Relaxed crystal structures

NaAu(IO3)4 (P1), relaxed in PBE:
{"group": "P1", "cell": {"a": 5.816, "b": 7.228, "c": 8.299, "alpha": 106.65, "beta": 96.02, "gamma": 109.06}, "sites": [["Na", "1a", 0, 0, 0], ["Au", "1a", 0.2589, 0.0186, 0.4549], ["I", "1a", 0.3342, 0.6296, 0.1536], ["I", "1a", 0.3589, 0.7403, 0.6976], ["I", "1a", 0.657, 0.3733, 0.8347], ["I", "1a", 0.7184, 0.3058, 0.3186], ["O", "1a", 0.0538, 0.3911, 0.0716], ["O", "1a", 0.1253, 0.8239, 0.5823], ["O", "1a", 0.1287, 0.7864, 0.2302], ["O", "1a", 0.216, 0.7544, 0.8832], ["O", "1a", 0.3464, 0.2605, 0.673], ["O", "1a", 0.3696, 0.2092, 0.3191], ["O", "1a", 0.4691, 0.6346, 0.3632], ["O", "1a", 0.5154, 0.3439, 0.0183], ["O", "1a", 0.6274, 0.9866, 0.7701], ["O", "1a", 0.6739, 0.6397, 0.8673], ["O", "1a", 0.7445, 0.0575, 0.2181], ["O", "1a", 0.8515, 0.3617, 0.5445]]}

NaBi3O4I2 (Cmcm), relaxed in PBE:
{"group": "Cmcm", "cell": {"a": 5.732, "b": 13.645, "c": 11.406}, "sites": [["Na", "4c", 0, 0.3364, 0.25], ["Bi", "4c", 0.5, 0.1678, 0.25], ["Bi", "8f", 0, 0.1694, 0.4966], ["O", "16h", 0.2612, 0.2473, 0.3795], ["I", "4c", 0, 0.0043, 0.25], ["I", "4b", 0, 0.5, 0]]}

NaLu3O4I2 (Cmcm), relaxed in PBE:
{"group": "Cmcm", "cell": {"a": 5.673, "b": 13.089, "c": 11.302}, "sites": [["Na", "4c", 0, 0.3363, 0.25], ["Lu", "4c", 0.5, 0.1874, 0.25], ["Lu", "8f", 0, 0.1829, 0.4897], ["O", "16h", 0.263, 0.251, 0.38], ["I", "4c", 0, 0.0197, 0.25], ["I", "4b", 0, 0.5, 0]]}

NaLu3O4Cl2 (Cmcm), relaxed in PBE:
{"group": "Cmcm", "cell": {"a": 5.557, "b": 12.393, "c": 11.032}, "sites": [["Na", "4c", 0, 0.3516, 0.25], ["Lu", "4c", 0.5, 0.1869, 0.25], ["Lu", "8f", 0, 0.1768, 0.4841], ["O", "16h", 0.2622, 0.2576, 0.3795], ["Cl", "4c", 0, 0.037, 0.25], ["Cl", "4b", 0, 0.5, 0]]}

NaBi3O4(IO3)2 (P1), relaxed in PBE:
{"group": "P1", "cell": {"a": 5.792, "b": 5.779, "c": 8.769, "alpha": 88.56, "beta": 105.12, "gamma": 90.52}, "sites": [["Na", "1a", 0.082, 0, 0.165], ["Bi", "1a", 0.6229, 0.5218, 0.1516], ["Bi", "1a", 0.4894, 0.0204, 0.8964], ["Bi", "1a", 1.0234, 0.5123, 0.9005], ["O", "1a", 0.3136, 0.2852, 0.0392], ["O", "1a", 0.7941, 0.2832, 0.0141], ["O", "1a", 0.3106, 0.7626, 0.0315], ["O", "1a", 0.7829, 0.7651, 0.0012], ["I", "1a", 0.8377, 1.0185, 0.5536], ["I", "1a", 0.2929, 0.5312, 0.5037], ["O", "1a", 0.815, 0.1643, 0.3634], ["O", "1a", 0.0794, 0.189, 0.6853], ["O", "1a", 0.5852, 0.1411, 0.6155], ["O", "1a", 0.0613, 0.7177, 0.3778], ["O", "1a", 0.3212, 0.6531, 0.6991], ["O", "1a", 0.5556, 0.6528, 0.4511]]}

Na2LuIO6 (P21/c), relaxed in PBE:
{"group": "P2_1/n", "cell": {"a": 5.606, "b": 5.687, "c": 7.987, "beta": 89.88}, "sites": [["I", "2a", 0, 0, 0], ["Lu", "2d", 0, 0, 0.5], ["Na", "4e", 0.507, 0.967, 0.2497], ["O", "4e", 0.0839, 0.0237, 0.2303], ["O", "4e", 0.7273, 0.1908, 0.0417], ["O", "4e", 0.1854, 0.2732, 0.9545]]}

Na2LuIO6 (Pc), relaxed in PBE:
{"group": "Pn", "cell": {"a": 5.532, "b": 5.782, "c": 8.235, "beta": 91.2}, "sites": [["I", "2a", 0, 0.7619, 0], ["Na", "2a", 0.0003, 0.7529, 0.4848], ["Lu", "2a", 0.5108, 0.7075, 0.2159], ["Na", "2a", 0.4873, 0.7829, 0.7578], ["O", "2a", 0.1397, 0.8528, 0.206], ["O", "2a", 0.8972, 0.647, 0.7932], ["O", "2a", 0.7136, 0.9307, 0.0414], ["O", "2a", 0.2935, 0.5916, 0.9802], ["O", "2a", 0.133, 0.0332, 0.9009], ["O", "2a", 0.8279, 0.5144, 0.102]]}

NaLu4O4I5 (Pm), relaxed in PBE:
{"group": "Pm", "cell": {"a": 5.49, "b": 5.471, "c": 14.278, "beta": 102.24}, "sites": [["Lu", "1a", 0.043, 0, 0.085], ["Lu", "1b", 0.5417, 0.5, 0.0849], ["Lu", "1a", 0.4582, 0, 0.9314], ["Lu", "1b", 0.957, 0.5, 0.9311], ["O", "2c", 0.2499, 0.2504, 0.0084], ["O", "2c", 0.7506, 0.2504, 0.0089], ["I", "1a", 0.6175, 0, 0.2223], ["I", "1b", 0.1205, 0.5, 0.2241], ["I", "1a", 0.882, 0, 0.7947], ["I", "1b", 0.3827, 0.5, 0.7942], ["I", "1a", 0.1612, 0, 0.507], ["Na", "1b", 0.3478, 0.5, 0.4855]]}

Na2LuIO6 (R3), relaxed in PBE:
{"group": "R3", "cell": {"a": 5.583, "c": 15.581}, "sites": [["I", "3a", 0, 0, 0.165], ["Lu", "3a", 0, 0, 0.8546], ["Na", "3a", 0, 0, 0.3728], ["Na", "3a", 0, 0, 0.6434], ["O", "9b", 0.2745, -0.0007, 0.2398], ["O", "9b", 0.3104, 0.2571, 0.0984]]}

YbIF (P4/nmm), relaxed in PBE:
{"group": "P4/nmm", "origin": 2, "cell": {"a": 4.036, "c": 10.174}, "sites": [["F", "2a", 0.75, 0.25, 0], ["Yb", "2c", 0.25, 0.25, 0.1337], ["I", "2c", 0.25, 0.25, 0.7062]]}

NaLu(IO3)4 (P1), relaxed in PBE:
{"group": "P1", "cell": {"a": 5.736, "b": 7.181, "c": 8.875, "alpha": 113.23, "beta": 100.05, "gamma": 106.2}, "sites": [["Lu", "1a", 0, 0, 0], ["Na", "1a", 0.9462, 0.9857, 0.3997], ["I", "1a", 0.2749, 0.6322, 0.0967], ["I", "1a", 0.374, 0.7899, 0.6772], ["I", "1a", 0.5236, 0.3538, 0.7471], ["I", "1a", 0.703, 0.344, 0.2497], ["O", "1a", 0.0468, 0.3743, 0.0705], ["O", "1a", 0.2618, 0.9519, 0.5872], ["O", "1a", 0.0715, 0.7936, 0.1516], ["O", "1a", 0.2356, 0.8423, 0.8548], ["O", "1a", 0.224, 0.3353, 0.6229], ["O", "1a", 0.3683, 0.2088, 0.226], ["O", "1a", 0.5121, 0.7227, 0.3034], ["O", "1a", 0.4498, 0.3391, 0.936], ["O", "1a", 0.7048, 1.0008, 0.7904], ["O", "1a", 0.6664, 0.6618, 0.8449], ["O", "1a", 0.7866, 0.0948, 0.1883], ["O", "1a", 0.8427, 0.4762, 0.4831]]}

NaBi(IO3)4 (P1), relaxed in PBE:
{"group": "P1", "cell": {"a": 5.854, "b": 7.179, "c": 8.611, "alpha": 109.8, "beta": 99.34, "gamma": 107.01}, "sites": [["Bi", "1a", 0, 0, 0], ["Na", "1a", 0.9204, 1.0229, 0.445], ["I", "1a", 0.2763, 0.6611, 0.1227], ["I", "1a", 0.3013, 0.7562, 0.6507], ["I", "1a", 0.5855, 0.3916, 0.7988], ["I", "1a", 0.7, 0.3336, 0.2862], ["O", "1a", 0.0256, 0.4076, 0.0739], ["O", "1a", 0.0501, 0.7972, 0.5311], ["O", "1a", 0.0606, 0.816, 0.1585], ["O", "1a", 0.1988, 0.7855, 0.8488], ["O", "1a", 0.2869, 0.3014, 0.6452], ["O", "1a", 0.3623, 0.2277, 0.2483], ["O", "1a", 0.4572, 0.7351, 0.342], ["O", "1a", 0.4841, 0.3858, 0.9895], ["O", "1a", 0.5687, 1.0127, 0.7347], ["O", "1a", 0.6545, 0.6849, 0.8479], ["O", "1a", 0.7433, 0.0754, 0.1774], ["O", "1a", 0.8054, 0.3489, 0.5024]]}
